Relaxed point defects in Zr3N4 (I-43d)

Each is one defect in a periodic cell, named by the atoms that it adds and removes. Nearby atoms may have rearranged, and its site needn't be the most stable one. Unless it was free, the lattice is the bulk crystal's, which may come from another functional.

S in place of one N atom (N31SZr24, charge +1), loosely relaxed in r2SCAN:
56
Lattice="-6.7775 -6.7775 0 -6.7775 0 -6.7775 0 -6.7775 -6.7775" pbc="T T T"
S -13.045 -13.036 -13.037
N -8.932 -8.02 -12.314
Zr -9.355 -10.165 -11.851
N -11.377 -11.38 -11.382
Zr -6.792 -5.021 -10.897
N -7.233 -9.721 -10.642
N -6.334 -7.245 -10.57
Zr -11.847 -9.34 -10.162
Zr -8.468 -7.628 -10.181
N -9.704 -9.705 -9.707
N -10.639 -7.234 -9.727
N -3.813 -7.241 -9.698
Zr -10.166 -11.848 -9.359
N -8.026 -12.304 -8.928
N -8.01 -5.517 -8.927
N -5.535 -4.635 -8.931
Zr -7.632 -10.174 -8.467
Zr -5.933 -6.794 -8.465
Zr -7.646 -3.371 -8.461
N -12.307 -8.932 -8.026
N -5.524 -8.925 -8.011
N -8.021 -8.024 -8.025
Zr -10.175 -8.456 -7.614
Zr -3.372 -8.45 -7.631
N -10.578 -6.328 -7.255
N -9.728 -10.633 -7.23
N -3.879 -6.329 -7.243
N -9.699 -3.814 -7.242
Zr -5.033 -10.904 -6.803
Zr -8.468 -5.924 -6.795
Zr -1.861 -5.879 -6.797
Zr -5.064 -4.267 -6.8
N -7.247 -10.57 -6.332
N -6.327 -6.324 -6.329
N -7.24 -3.881 -6.333
Zr -6.8 -8.47 -5.944
Zr -6.803 -1.862 -5.895
N -4.635 -8.924 -5.539
N -8.928 -8.007 -5.527
N -4.615 -2.142 -5.521
Zr -4.277 -6.792 -5.064
Zr -2.557 -3.375 -5.077
Zr -10.904 -6.791 -5.026
N -8.928 -5.534 -4.636
N -2.151 -5.518 -4.616
N -4.638 -4.639 -4.641
Zr -6.795 -5.052 -4.261
N -6.333 -7.234 -3.877
N -7.238 -9.695 -3.817
Zr -8.459 -7.643 -3.376
Zr -5.084 -2.546 -3.372
N -2.938 -2.936 -2.941
Zr -3.377 -5.085 -2.563
N -5.523 -4.613 -2.154
Zr -5.886 -6.802 -1.856
N -1.243 -1.251 -1.248
